Relaxed structures from a DFT study of the etch step CF4(g) → CF3 (on 3 Mo) + F (on 3 Mo) (CF4 breaking its C-F bond) on bare Mo(110)

They can include metastable forms and reference structures, such as a clean host or a free molecule. Learned potentials proposed many of the starting structures, and made any amorphous part.

A slab (CF4Mo64), relaxed in r2SCAN+rVV10 with the first 32 atoms held:
69
Lattice="10.8912 0 0 -3.6304 10.2683 0 0 0 25" pbc="T T F"
Mo 0.908 1.284 6
Mo 3.63 1.284 6
Mo 6.353 1.284 6
Mo 9.076 1.284 6
Mo 0 3.851 6
Mo 2.723 3.851 6
Mo 5.446 3.851 6
Mo 8.168 3.851 6
Mo -0.908 6.418 6
Mo 1.815 6.418 6
Mo 4.538 6.418 6
Mo 7.261 6.418 6
Mo -1.815 8.985 6
Mo 0.908 8.985 6
Mo 3.63 8.985 6
Mo 6.353 8.985 6
Mo 0 0 8.223
Mo 2.723 0 8.223
Mo 5.446 0 8.223
Mo 8.168 0 8.223
Mo -0.908 2.567 8.223
Mo 1.815 2.567 8.223
Mo 4.538 2.567 8.223
Mo 7.261 2.567 8.223
Mo -1.815 5.134 8.223
Mo 0.908 5.134 8.223
Mo 3.63 5.134 8.223
Mo 6.353 5.134 8.223
Mo -2.723 7.701 8.223
Mo 0 7.701 8.223
Mo 2.723 7.701 8.223
Mo 5.446 7.701 8.223
Mo 0.908 1.285 10.457
Mo 3.632 1.284 10.456
Mo 6.353 1.283 10.454
Mo 9.077 1.283 10.455
Mo 8.17 3.85 10.454
Mo -0.001 3.851 10.454
Mo 2.723 3.851 10.456
Mo 5.445 3.85 10.455
Mo -0.908 6.418 10.455
Mo 1.815 6.418 10.453
Mo 4.537 6.417 10.456
Mo 7.261 6.416 10.456
Mo -1.815 8.985 10.456
Mo 0.907 8.985 10.454
Mo 3.63 8.985 10.454
Mo 6.353 8.984 10.456
Mo 8.168 0 12.587
Mo 1.812 2.566 12.583
Mo 4.538 2.564 12.588
Mo 7.262 2.566 12.583
Mo 9.982 2.568 12.588
Mo -1.814 5.135 12.587
Mo 0.905 5.134 12.585
Mo 3.628 5.137 12.587
Mo 6.356 5.134 12.585
Mo -2.722 7.7 12.59
Mo 0 7.701 12.587
Mo 2.721 7.704 12.585
Mo 5.445 7.703 12.586
Mo -3.63 10.267 12.586
Mo -0.908 10.266 12.587
Mo 1.816 10.265 12.585
F 4.494 2.882 15.92
F 3.867 4.956 15.942
F 5.962 4.456 16.16
C 4.726 4.079 16.447
F 4.572 4.018 17.757
